Relaxed structures from a DFT study of these cases:
- the reaction O-H* + Ru(tmm)(CO)3 → O-Ru(CO)3(tmm·H)* (Ru(tmm)(CO)3 = tricarbonyl(trimethylenemethane)ruthenium) on amorphous HfO2 with 6.7 OH per nm²
- tricarbonyl(trimethylenemethane)ruthenium adsorbed on amorphous HfO2 with 6.7 OH per nm²
- the reaction Ru(tmm)(CO)3 → Ru(tmm)(CO)2* + CO (Ru(tmm)(CO)3 = tricarbonyl(trimethylenemethane)ruthenium) on amorphous HfO2 with 6.7 OH per nm²

They can include metastable forms and reference structures, such as a clean host or a free molecule. Learned potentials proposed many of the starting structures, and made any amorphous part.

A slab (C7H20Hf28O66Ru), relaxed in r2SCAN+rVV10 with the first 49 atoms held:
122
Lattice="11.0452 0 0 -0.3012 10.8186 0 0 0 32.5" pbc="T T F"
H 3.936 6.808 6
O 4.146 7.474 6.655
H 0.503 1.544 7.021
H 2.618 3.776 7.006
O 1.034 0.885 7.479
O 1.971 3.436 7.627
H 6.892 8.544 7.691
O 1.544 9.102 7.87
O 9.528 8.735 8.066
Hf 3.057 7.979 8.209
H 4.377 10.627 8.22
O 2.018 6.307 8.3
O 4.565 9.685 8.312
O 6.901 8.256 8.61
Hf -0.088 9.996 8.558
O 10.165 4.413 8.75
Hf 2.333 1.742 8.914
O 4.261 1.958 8.916
Hf 1.026 4.792 8.981
H 6.879 6.044 8.958
O 9.872 0.572 9.287
O 6.962 5.309 9.578
O 7.57 2.533 9.751
Hf 8.725 8.243 9.782
O 1.72 0.124 9.932
Hf 5.617 9.168 10.042
O 1.548 3.061 10.13
Hf 8.717 4.309 10.109
O 3.958 7.954 10.117
Hf 5.618 2.347 10.356
O 9.403 6.454 10.39
O 10.53 9.066 10.431
O 5.564 0.263 10.567
Hf 8.797 1.012 10.78
O 7.66 9.826 10.836
O 0.983 5.385 10.872
O 5.046 4.194 10.951
O 6.887 7.56 10.973
O 9.74 2.813 11.216
Hf 6.206 5.764 11.69
O 1.466 8.172 11.661
Hf 0.732 10.249 11.7
Hf -0.152 6.857 11.828
Hf 0.517 3.438 11.92
O 7.726 4.499 11.956
O 4.279 2.08 12.061
O 6.846 1.814 12.203
Hf 3.387 7.977 12.179
O 5.192 9.052 12.168
O 9.967 0.159 12.253
O 0.984 1.48 12.34
O 4.173 6.113 12.329
O 2.797 10.177 12.546
Hf 5.15 0.299 12.634
O 10.297 5.036 12.593
Hf 7.382 8.695 12.748
Hf 4.025 4.007 12.769
O 9.406 8.09 12.793
O 2.087 3.868 13.163
O 6.736 6.882 13.47
O 6.687 10.456 13.493
Hf 7.48 3.123 13.606
O 5.773 4.24 13.611
O 0.452 9.905 13.73
O 0.394 6.87 13.915
Hf 10.79 1.062 13.982
O 8.858 1.715 14.232
O -0.076 3.152 14.234
O 3.021 8.112 14.241
O 4.428 0.155 14.528
Hf 10.232 5.153 14.577
O 8.291 4.687 14.818
Hf 10.162 8.592 14.753
O 7.942 8.761 14.841
Hf 2.249 10.085 14.767
H 5.805 4.867 14.925
O 3.211 5.196 15.008
Hf 7.91 0.135 15.145
O 1.562 1.225 15.081
O 6.568 1.864 15.099
Hf 1.863 3.324 15.165
O 3.894 2.849 15.307
Hf 7.428 6.695 15.382
Hf 1.939 6.799 15.373
O 9.631 10.518 15.395
O 9.466 6.834 15.62
O 0.753 5.048 15.816
O 5.892 5.308 15.845
O 0.994 8.616 15.857
Hf 4.928 1.319 16.093
O 3.112 10.683 16.708
O 6.23 10.683 16.7
H 8.934 3.182 16.808
Hf 4.201 4.666 16.802
H 9.637 1.475 16.933
O 6.675 7.621 16.986
H 6.133 9.757 16.991
O 2.988 6.469 17.149
O 2.361 3.605 17.248
C 9.134 2.307 17.417
H 2.516 10.764 17.459
O 5.074 2.807 17.605
H 1.707 4.216 17.609
H 6.1 7.113 17.578
H 3.143 6.903 17.991
H 5.76 2.858 18.277
C 8.292 2.038 18.54
O 4.902 5.517 18.503
H 7.696 4.121 18.714
H 9.108 0.055 18.851
O 0.116 5.503 18.946
O 1.515 1.022 18.952
C 0.607 1.693 19.134
C 10.753 4.449 19.123
H 5.467 5.086 19.146
C 8.678 0.921 19.341
C 7.871 3.202 19.265
Ru 10.049 2.694 19.433
H 7.327 3.076 20.195
H 8.148 0.73 20.266
C 10.205 2.758 21.337
O 10.26 2.775 22.478

A slab (C7H20Hf28O66Ru), relaxed in r2SCAN+rVV10 with the first 49 atoms held:
122
Lattice="11.0452 0 0 -0.3012 10.8186 0 0 0 32.5" pbc="T T F"
H 3.936 6.808 6
O 4.146 7.474 6.655
H 0.503 1.544 7.021
H 2.618 3.776 7.006
O 1.034 0.885 7.479
O 1.971 3.436 7.627
H 6.892 8.544 7.691
O 1.544 9.102 7.87
O 9.528 8.735 8.066
Hf 3.057 7.979 8.209
H 4.377 10.627 8.22
O 2.018 6.307 8.3
O 4.565 9.685 8.312
O 6.901 8.256 8.61
Hf -0.088 9.996 8.558
O 10.165 4.413 8.75
Hf 2.333 1.742 8.914
O 4.261 1.958 8.916
Hf 1.026 4.792 8.981
H 6.879 6.044 8.958
O 9.872 0.572 9.287
O 6.962 5.309 9.578
O 7.57 2.533 9.751
Hf 8.725 8.243 9.782
O 1.72 0.124 9.932
Hf 5.617 9.168 10.042
O 1.548 3.061 10.13
Hf 8.717 4.309 10.109
O 3.958 7.954 10.117
Hf 5.618 2.347 10.356
O 9.403 6.454 10.39
O 10.53 9.066 10.431
O 5.564 0.263 10.567
Hf 8.797 1.012 10.78
O 7.66 9.826 10.836
O 0.983 5.385 10.872
O 5.046 4.194 10.951
O 6.887 7.56 10.973
O 9.74 2.813 11.216
Hf 6.206 5.764 11.69
O 1.466 8.172 11.661
Hf 0.732 10.249 11.7
Hf -0.152 6.857 11.828
Hf 0.517 3.438 11.92
O 7.726 4.499 11.956
O 4.279 2.08 12.061
O 6.846 1.814 12.203
Hf 3.387 7.977 12.179
O 5.192 9.052 12.168
O 9.966 0.16 12.251
O 0.984 1.48 12.339
O 4.178 6.114 12.334
O 2.798 10.171 12.545
Hf 5.165 0.302 12.634
O 10.294 5.038 12.595
Hf 7.383 8.706 12.748
Hf 4.027 4 12.768
O 9.406 8.095 12.782
O 2.088 3.875 13.162
O 6.753 6.881 13.477
O 6.689 10.463 13.504
Hf 7.481 3.127 13.613
O 5.771 4.247 13.616
O 0.456 9.902 13.723
O 0.388 6.868 13.918
Hf 10.786 1.061 13.982
O 8.857 1.719 14.239
O -0.079 3.155 14.227
O 3.011 8.107 14.244
O 4.415 0.167 14.518
Hf 10.212 5.154 14.58
Hf 10.155 8.595 14.739
O 8.279 4.684 14.821
O 7.948 8.773 14.833
Hf 2.247 10.083 14.752
H 5.799 4.872 14.93
O 3.189 5.201 15.022
O 1.56 1.227 15.074
O 6.566 1.874 15.102
Hf 7.919 0.138 15.166
Hf 1.851 3.325 15.159
O 3.889 2.858 15.297
Hf 7.393 6.722 15.39
Hf 1.918 6.804 15.376
O 9.64 10.511 15.371
O 9.444 6.848 15.607
O 0.728 5.043 15.833
O 5.873 5.316 15.852
O 0.987 8.618 15.863
Hf 4.927 1.319 16.079
O 6.17 10.64 16.659
O 3.098 10.684 16.704
Hf 4.177 4.665 16.793
O 6.42 7.815 16.788
H 6.059 9.677 16.839
O 2.359 3.561 17.247
O 2.942 6.448 17.174
O 8.757 1.422 17.263
H 5.868 7.309 17.402
H 2.474 10.759 17.431
O 5.104 2.819 17.589
H 1.706 4.128 17.672
O 8.038 5.71 17.846
H 3.141 6.901 17.996
C 8.699 2.123 18.167
H 5.793 2.902 18.254
C 8.2 4.814 18.538
O 4.867 5.524 18.509
H 5.591 5.147 19.011
Ru 8.597 3.313 19.646
C 10.462 3.733 19.717
O 0.526 3.993 19.796
H 6.252 1.717 20.156
C 6.573 2.706 20.462
H 5.806 3.473 20.451
H 8.366 0.813 21.007
C 8.644 1.813 21.318
C 7.628 2.81 21.423
H 7.379 4.953 21.643
C 8.091 4.139 21.672
H 9.525 1.894 21.941
H 8.955 4.281 22.31

A slab (C7H20Hf28O66Ru), relaxed in r2SCAN+rVV10 with the first 49 atoms held:
122
Lattice="11.0452 0 0 -0.3012 10.8186 0 0 0 32.5" pbc="T T F"
H 3.936 6.808 6
O 4.146 7.474 6.655
H 0.503 1.544 7.021
H 2.618 3.776 7.006
O 1.034 0.885 7.479
O 1.971 3.436 7.627
H 6.892 8.544 7.691
O 1.544 9.102 7.87
O 9.528 8.735 8.066
Hf 3.057 7.979 8.209
H 4.377 10.627 8.22
O 2.018 6.307 8.3
O 4.565 9.685 8.312
O 6.901 8.256 8.61
Hf -0.088 9.996 8.558
O 10.165 4.413 8.75
Hf 2.333 1.742 8.914
O 4.261 1.958 8.916
Hf 1.026 4.792 8.981
H 6.879 6.044 8.958
O 9.872 0.572 9.287
O 6.962 5.309 9.578
O 7.57 2.533 9.751
Hf 8.725 8.243 9.782
O 1.72 0.124 9.932
Hf 5.617 9.168 10.042
O 1.548 3.061 10.13
Hf 8.717 4.309 10.109
O 3.958 7.954 10.117
Hf 5.618 2.347 10.356
O 9.403 6.454 10.39
O 10.53 9.066 10.431
O 5.564 0.263 10.567
Hf 8.797 1.012 10.78
O 7.66 9.826 10.836
O 0.983 5.385 10.872
O 5.046 4.194 10.951
O 6.887 7.56 10.973
O 9.74 2.813 11.216
Hf 6.206 5.764 11.69
O 1.466 8.172 11.661
Hf 0.732 10.249 11.7
Hf -0.152 6.857 11.828
Hf 0.517 3.438 11.92
O 7.726 4.499 11.956
O 4.279 2.08 12.061
O 6.846 1.814 12.203
Hf 3.387 7.977 12.179
O 5.192 9.052 12.168
O 9.953 0.165 12.267
O 0.977 1.476 12.34
O 4.17 6.111 12.326
O 2.798 10.178 12.549
Hf 5.148 0.299 12.635
O 10.302 5.036 12.596
Hf 7.382 8.692 12.744
Hf 4.021 4.01 12.762
O 9.407 8.088 12.793
O 2.088 3.855 13.167
O 6.725 6.885 13.465
O 6.688 10.456 13.485
Hf 7.48 3.124 13.604
O 5.767 4.228 13.61
O 0.452 9.904 13.729
O 0.396 6.868 13.916
Hf 10.792 1.064 13.995
O -0.071 3.153 14.239
O 3.026 8.111 14.238
O 8.86 1.725 14.273
O 4.431 0.162 14.533
Hf 10.233 5.149 14.583
O 8.281 4.711 14.773
Hf 10.166 8.588 14.755
O 7.941 8.757 14.836
Hf 2.251 10.085 14.763
H 5.793 4.87 14.918
O 3.212 5.184 15.009
Hf 7.914 0.119 15.135
O 1.572 1.221 15.078
O 6.566 1.861 15.1
Hf 1.866 3.329 15.177
O 3.894 2.846 15.346
Hf 7.432 6.689 15.376
Hf 1.947 6.794 15.372
O 9.631 10.515 15.399
O 9.472 6.833 15.623
O 0.761 5.054 15.821
O 5.886 5.31 15.836
O 1.001 8.616 15.857
Hf 4.936 1.32 16.105
O 3.129 10.662 16.712
O 6.267 10.712 16.718
Hf 4.21 4.662 16.816
H 7.99 2.833 16.892
O 6.715 7.585 17.007
O 2.993 6.473 17.149
H 6.187 9.807 17.071
O 2.365 3.603 17.268
H 10.027 1.419 17.352
H 2.556 10.665 17.483
O 5.12 2.812 17.615
C 8.385 3.537 17.614
H 1.692 4.186 17.64
H 6.143 7.083 17.607
H 7.864 4.488 17.654
C 9.777 3.503 17.948
C 10.358 2.199 18.03
H 3.202 6.92 17.972
H 5.829 2.889 18.261
H 0.332 2.104 18.387
O 4.922 5.52 18.496
C 10.165 4.415 18.978
H 9.687 5.386 19.02
H 5.408 5.139 19.229
H 0.124 4.357 19.382
C 7.868 1.069 19.639
Ru 8.865 2.709 19.642
O 7.29 0.084 19.676
C 7.565 3.749 20.565
C 9.948 2.23 21.15
O 6.766 4.413 21.051
O 10.624 1.973 22.035

A slab (C7H20Hf28O66Ru), relaxed in r2SCAN+rVV10 with the first 49 atoms held:
122
Lattice="11.0452 0 0 -0.3012 10.8186 0 0 0 32.5" pbc="T T F"
H 3.936 6.808 6
O 4.146 7.474 6.655
H 0.503 1.544 7.021
H 2.618 3.776 7.006
O 1.034 0.885 7.479
O 1.971 3.436 7.627
H 6.892 8.544 7.691
O 1.544 9.102 7.87
O 9.528 8.735 8.066
Hf 3.057 7.979 8.209
H 4.377 10.627 8.22
O 2.018 6.307 8.3
O 4.565 9.685 8.312
O 6.901 8.256 8.61
Hf -0.088 9.996 8.558
O 10.165 4.413 8.75
Hf 2.333 1.742 8.914
O 4.261 1.958 8.916
Hf 1.026 4.792 8.981
H 6.879 6.044 8.958
O 9.872 0.572 9.287
O 6.962 5.309 9.578
O 7.57 2.533 9.751
Hf 8.725 8.243 9.782
O 1.72 0.124 9.932
Hf 5.617 9.168 10.042
O 1.548 3.061 10.13
Hf 8.717 4.309 10.109
O 3.958 7.954 10.117
Hf 5.618 2.347 10.356
O 9.403 6.454 10.39
O 10.53 9.066 10.431
O 5.564 0.263 10.567
Hf 8.797 1.012 10.78
O 7.66 9.826 10.836
O 0.983 5.385 10.872
O 5.046 4.194 10.951
O 6.887 7.56 10.973
O 9.74 2.813 11.216
Hf 6.206 5.764 11.69
O 1.466 8.172 11.661
Hf 0.732 10.249 11.7
Hf -0.152 6.857 11.828
Hf 0.517 3.438 11.92
O 7.726 4.499 11.956
O 4.279 2.08 12.061
O 6.846 1.814 12.203
Hf 3.387 7.977 12.179
O 5.192 9.052 12.168
O 9.967 0.159 12.253
O 0.985 1.48 12.34
O 4.174 6.113 12.329
O 2.797 10.178 12.547
Hf 5.151 0.299 12.634
O 10.297 5.037 12.593
Hf 7.382 8.696 12.748
Hf 4.026 4.005 12.771
O 9.406 8.091 12.794
O 2.086 3.872 13.163
O 6.737 6.883 13.47
O 6.688 10.457 13.493
Hf 7.482 3.123 13.605
O 5.775 4.243 13.61
O 0.451 9.906 13.73
O 0.394 6.871 13.915
Hf 10.79 1.062 13.982
O 8.858 1.714 14.231
O -0.076 3.152 14.232
O 3.021 8.113 14.241
O 4.43 0.152 14.528
Hf 10.233 5.154 14.577
O 8.292 4.688 14.818
Hf 10.162 8.593 14.754
O 7.943 8.763 14.842
Hf 2.249 10.086 14.766
H 5.808 4.866 14.923
O 3.212 5.2 15.009
Hf 7.911 0.135 15.145
O 1.562 1.225 15.08
O 6.567 1.865 15.096
Hf 1.863 3.324 15.163
O 3.894 2.851 15.293
Hf 7.429 6.695 15.382
Hf 1.938 6.8 15.373
O 9.632 10.521 15.399
O 9.468 6.835 15.621
O 0.754 5.047 15.815
O 5.895 5.306 15.844
O 0.993 8.617 15.857
Hf 4.926 1.324 16.089
O 3.11 10.689 16.707
O 6.229 10.69 16.702
H 8.904 3.189 16.778
Hf 4.201 4.673 16.801
H 9.592 1.479 16.94
O 6.677 7.618 16.988
H 6.129 9.765 16.995
O 2.365 3.602 17.245
O 2.984 6.471 17.15
C 9.096 2.326 17.405
H 2.509 10.774 17.454
O 5.071 2.814 17.6
H 1.71 4.209 17.608
H 6.1 7.111 17.579
H 3.14 6.907 17.991
H 5.764 2.868 18.265
C 8.254 2.089 18.536
O 4.906 5.528 18.498
H 7.679 4.182 18.666
H 9.046 0.104 18.888
O 1.45 1.027 18.911
O 0.093 5.546 18.891
C 0.559 1.716 19.108
C 10.729 4.494 19.076
H 5.48 5.099 19.133
C 7.847 3.274 19.237
C 8.628 0.985 19.359
Ru 10.019 2.745 19.41
H 7.302 3.173 20.17
H 8.098 0.822 20.289
C 10.185 2.837 21.312
O 10.245 2.874 22.453

A slab (C7H20Hf28O66Ru), relaxed in r2SCAN+rVV10 with the first 49 atoms held:
122
Lattice="11.0452 0 0 -0.3012 10.8186 0 0 0 32.5" pbc="T T F"
H 3.936 6.808 6
O 4.146 7.474 6.655
H 0.503 1.544 7.021
H 2.618 3.776 7.006
O 1.034 0.885 7.479
O 1.971 3.436 7.627
H 6.892 8.544 7.691
O 1.544 9.102 7.87
O 9.528 8.735 8.066
Hf 3.057 7.979 8.209
H 4.377 10.627 8.22
O 2.018 6.307 8.3
O 4.565 9.685 8.312
O 6.901 8.256 8.61
Hf -0.088 9.996 8.558
O 10.165 4.413 8.75
Hf 2.333 1.742 8.914
O 4.261 1.958 8.916
Hf 1.026 4.792 8.981
H 6.879 6.044 8.958
O 9.872 0.572 9.287
O 6.962 5.309 9.578
O 7.57 2.533 9.751
Hf 8.725 8.243 9.782
O 1.72 0.124 9.932
Hf 5.617 9.168 10.042
O 1.548 3.061 10.13
Hf 8.717 4.309 10.109
O 3.958 7.954 10.117
Hf 5.618 2.347 10.356
O 9.403 6.454 10.39
O 10.53 9.066 10.431
O 5.564 0.263 10.567
Hf 8.797 1.012 10.78
O 7.66 9.826 10.836
O 0.983 5.385 10.872
O 5.046 4.194 10.951
O 6.887 7.56 10.973
O 9.74 2.813 11.216
Hf 6.206 5.764 11.69
O 1.466 8.172 11.661
Hf 0.732 10.249 11.7
Hf -0.152 6.857 11.828
Hf 0.517 3.438 11.92
O 7.726 4.499 11.956
O 4.279 2.08 12.061
O 6.846 1.814 12.203
Hf 3.387 7.977 12.179
O 5.192 9.052 12.168
O 9.96 0.162 12.258
O 0.987 1.472 12.332
O 4.174 6.113 12.329
Hf 5.151 0.299 12.635
O 10.291 5.044 12.589
O 2.798 10.176 12.553
Hf 7.385 8.695 12.746
Hf 4.027 4.007 12.759
O 9.405 8.093 12.794
O 2.097 3.866 13.16
O 6.732 6.883 13.469
O 6.688 10.457 13.487
Hf 7.479 3.125 13.611
O 5.766 4.234 13.617
O 0.45 9.9 13.729
O 0.39 6.872 13.918
Hf 10.789 1.065 13.98
O 8.858 1.723 14.247
O -0.063 3.156 14.179
O 3.021 8.106 14.241
O 4.432 0.153 14.536
Hf 10.221 5.144 14.575
O 8.276 4.693 14.801
Hf 10.155 8.59 14.759
O 7.942 8.763 14.839
Hf 2.247 10.082 14.759
H 5.793 4.852 14.941
O 3.205 5.186 15.023
Hf 7.914 0.13 15.135
O 1.567 1.222 15.073
O 6.569 1.863 15.108
Hf 1.858 3.323 15.161
O 3.894 2.846 15.34
Hf 7.414 6.687 15.377
Hf 1.933 6.796 15.371
O 9.63 10.526 15.386
O 9.453 6.826 15.607
O 0.751 5.049 15.804
O 5.879 5.294 15.859
O 0.997 8.617 15.864
Hf 4.935 1.314 16.101
O 3.115 10.668 16.714
O 6.263 10.687 16.72
Hf 4.182 4.652 16.815
O 10.239 2.704 16.925
O 6.622 7.646 16.949
H 6.166 9.752 16.988
O 2.954 6.445 17.172
O 2.322 3.593 17.265
H 6.035 7.138 17.529
H 2.503 10.727 17.452
O 5.031 2.781 17.638
H 1.65 4.202 17.593
C 10.134 1.94 17.774
O 9.466 8.879 17.948
H 3.176 6.913 17.98
C 9.526 9.92 18.412
H 5.479 2.752 18.486
O 4.899 5.521 18.502
H 5.626 5.164 19.015
H 1.755 1.41 19.1
Ru 10.019 0.804 19.288
H 1.257 10.442 19.539
C 1.189 0.64 19.614
C 8.167 1.147 19.599
O 7.067 1.416 19.785
H 0.383 3.101 20.231
C 10.878 2.302 20.714
C 0.424 1 20.768
H 10.659 9.764 21.247
C 10.319 10.791 21.285
H 10.197 2.599 21.502
H 9.933 0.218 22.085

A slab (C7H20Hf28O66Ru), relaxed in r2SCAN+rVV10 with the first 49 atoms held:
122
Lattice="11.0452 0 0 -0.3012 10.8186 0 0 0 32.5" pbc="T T F"
H 3.936 6.808 6
O 4.146 7.474 6.655
H 0.503 1.544 7.021
H 2.618 3.776 7.006
O 1.034 0.885 7.479
O 1.971 3.436 7.627
H 6.892 8.544 7.691
O 1.544 9.102 7.87
O 9.528 8.735 8.066
Hf 3.057 7.979 8.209
H 4.377 10.627 8.22
O 2.018 6.307 8.3
O 4.565 9.685 8.312
O 6.901 8.256 8.61
Hf -0.088 9.996 8.558
O 10.165 4.413 8.75
Hf 2.333 1.742 8.914
O 4.261 1.958 8.916
Hf 1.026 4.792 8.981
H 6.879 6.044 8.958
O 9.872 0.572 9.287
O 6.962 5.309 9.578
O 7.57 2.533 9.751
Hf 8.725 8.243 9.782
O 1.72 0.124 9.932
Hf 5.617 9.168 10.042
O 1.548 3.061 10.13
Hf 8.717 4.309 10.109
O 3.958 7.954 10.117
Hf 5.618 2.347 10.356
O 9.403 6.454 10.39
O 10.53 9.066 10.431
O 5.564 0.263 10.567
Hf 8.797 1.012 10.78
O 7.66 9.826 10.836
O 0.983 5.385 10.872
O 5.046 4.194 10.951
O 6.887 7.56 10.973
O 9.74 2.813 11.216
Hf 6.206 5.764 11.69
O 1.466 8.172 11.661
Hf 0.732 10.249 11.7
Hf -0.152 6.857 11.828
Hf 0.517 3.438 11.92
O 7.726 4.499 11.956
O 4.279 2.08 12.061
O 6.846 1.814 12.203
Hf 3.387 7.977 12.179
O 5.192 9.052 12.168
O 9.954 0.164 12.266
O 0.977 1.476 12.332
O 4.178 6.115 12.331
Hf 5.155 0.301 12.634
O 10.292 5.039 12.59
O 2.799 10.176 12.55
Hf 7.384 8.697 12.745
Hf 4.028 4.003 12.763
O 9.407 8.095 12.78
O 2.093 3.869 13.159
O 6.753 6.877 13.478
O 6.688 10.462 13.485
Hf 7.479 3.13 13.614
O 5.769 4.247 13.615
O 0.453 9.904 13.725
O 0.389 6.869 13.915
Hf 10.79 1.064 13.988
O -0.069 3.157 14.211
O 3.012 8.104 14.241
O 8.861 1.729 14.259
O 4.434 0.154 14.533
Hf 10.21 5.155 14.574
Hf 10.153 8.599 14.739
O 8.278 4.687 14.815
O 7.946 8.773 14.825
Hf 2.25 10.087 14.756
H 5.778 4.884 14.93
O 1.591 1.222 15.044
O 3.181 5.193 15.024
Hf 7.913 0.133 15.135
O 6.566 1.876 15.101
Hf 1.857 3.321 15.157
O 3.9 2.858 15.318
Hf 7.392 6.717 15.399
Hf 1.918 6.804 15.372
O 9.629 10.517 15.385
O 9.446 6.852 15.6
O 0.721 5.046 15.828
O 5.854 5.324 15.851
O 0.988 8.62 15.861
Hf 4.937 1.317 16.091
O 3.112 10.675 16.71
O 6.246 10.69 16.698
Hf 4.169 4.661 16.808
O 6.444 7.824 16.801
H 6.144 9.733 16.913
O 10.591 2.023 17.151
O 2.933 6.447 17.177
O 2.314 3.606 17.256
H 5.897 7.326 17.423
H 2.502 10.732 17.449
H 1.634 4.234 17.534
O 5.018 2.791 17.627
O 8.043 5.641 17.734
C 10.158 2.594 18.042
H 3.153 6.911 17.988
C 8.579 4.871 18.391
H 5.314 2.747 18.538
O 4.854 5.504 18.523
H 5.609 5.17 19.01
Ru 9.444 3.599 19.504
H 1.17 4.331 19.616
C 7.888 2.534 19.79
H 0.14 5.847 19.794
O 6.933 1.929 19.983
C 0.253 4.785 19.973
H 0.572 2.277 20.798
C 10.646 4.192 21.098
C 10.719 2.765 21.153
H 9.214 5.811 21.293
C 9.371 4.749 21.428
H 10.157 2.242 21.917
H 8.778 4.272 22.198

A slab (C7H20Hf28O66Ru), relaxed in r2SCAN+rVV10 with the first 49 atoms held:
122
Lattice="11.0452 0 0 -0.3012 10.8186 0 0 0 32.5" pbc="T T F"
H 3.936 6.808 6
O 4.146 7.474 6.655
H 0.503 1.544 7.021
H 2.618 3.776 7.006
O 1.034 0.885 7.479
O 1.971 3.436 7.627
H 6.892 8.544 7.691
O 1.544 9.102 7.87
O 9.528 8.735 8.066
Hf 3.057 7.979 8.209
H 4.377 10.627 8.22
O 2.018 6.307 8.3
O 4.565 9.685 8.312
O 6.901 8.256 8.61
Hf -0.088 9.996 8.558
O 10.165 4.413 8.75
Hf 2.333 1.742 8.914
O 4.261 1.958 8.916
Hf 1.026 4.792 8.981
H 6.879 6.044 8.958
O 9.872 0.572 9.287
O 6.962 5.309 9.578
O 7.57 2.533 9.751
Hf 8.725 8.243 9.782
O 1.72 0.124 9.932
Hf 5.617 9.168 10.042
O 1.548 3.061 10.13
Hf 8.717 4.309 10.109
O 3.958 7.954 10.117
Hf 5.618 2.347 10.356
O 9.403 6.454 10.39
O 10.53 9.066 10.431
O 5.564 0.263 10.567
Hf 8.797 1.012 10.78
O 7.66 9.826 10.836
O 0.983 5.385 10.872
O 5.046 4.194 10.951
O 6.887 7.56 10.973
O 9.74 2.813 11.216
Hf 6.206 5.764 11.69
O 1.466 8.172 11.661
Hf 0.732 10.249 11.7
Hf -0.152 6.857 11.828
Hf 0.517 3.438 11.92
O 7.726 4.499 11.956
O 4.279 2.08 12.061
O 6.846 1.814 12.203
Hf 3.387 7.977 12.179
O 5.192 9.052 12.168
O 9.972 0.155 12.248
O 0.986 1.479 12.339
O 4.179 6.113 12.335
Hf 5.152 0.301 12.641
O 10.295 5.037 12.597
O 2.805 10.176 12.55
Hf 7.386 8.703 12.741
Hf 4.03 4.004 12.775
O 9.409 8.091 12.785
O 2.089 3.864 13.156
O 6.747 6.88 13.471
O 6.692 10.462 13.488
Hf 7.483 3.125 13.611
O 5.771 4.238 13.637
O 0.467 9.902 13.724
O 0.392 6.866 13.916
Hf 10.792 1.057 13.981
O 8.861 1.712 14.222
O -0.076 3.153 14.23
O 3.031 8.109 14.239
O 4.431 0.188 14.532
Hf 10.22 5.154 14.583
Hf 10.173 8.589 14.743
Hf 2.27 10.096 14.749
O 8.28 4.689 14.823
O 7.947 8.764 14.826
H 5.809 4.871 14.965
O 3.203 5.165 15.009
Hf 7.925 0.125 15.141
O 1.566 1.221 15.075
O 6.593 1.879 15.134
Hf 1.854 3.324 15.154
O 3.881 2.838 15.315
Hf 7.407 6.719 15.375
Hf 1.946 6.797 15.363
O 9.642 10.503 15.365
O 9.448 6.843 15.618
O 0.742 5.047 15.825
O 5.885 5.322 15.884
O 1 8.609 15.855
Hf 4.952 1.353 16.133
O 6.208 10.623 16.661
O 3.107 10.685 16.716
Hf 4.192 4.606 16.805
O 6.503 7.779 16.844
H 6.112 9.659 16.846
O 2.984 6.463 17.126
O 8.856 1.558 17.235
O 2.327 3.58 17.262
H 5.921 7.29 17.438
H 2.427 10.744 17.393
O 5.164 2.826 17.601
H 1.665 4.2 17.595
C 7.967 2.012 17.799
H 3.154 6.86 17.982
O 7.921 5.513 18.15
C 7.348 4.569 18.432
O 4.721 5.479 18.576
H 3.602 0.963 18.991
Ru 6.741 2.818 18.989
H 3.227 2.658 19.338
H 5.159 4.969 19.258
H 5.731 0.072 19.423
C 3.646 1.742 19.749
C 6.008 0.927 20.03
C 5.031 1.914 20.278
C 8.115 2.82 20.262
H 3.028 1.422 20.595
H 6.801 0.742 20.743
C 5.391 3.149 20.855
H 4.627 3.918 20.903
O 8.962 2.825 21.031
H 6.129 3.194 21.647
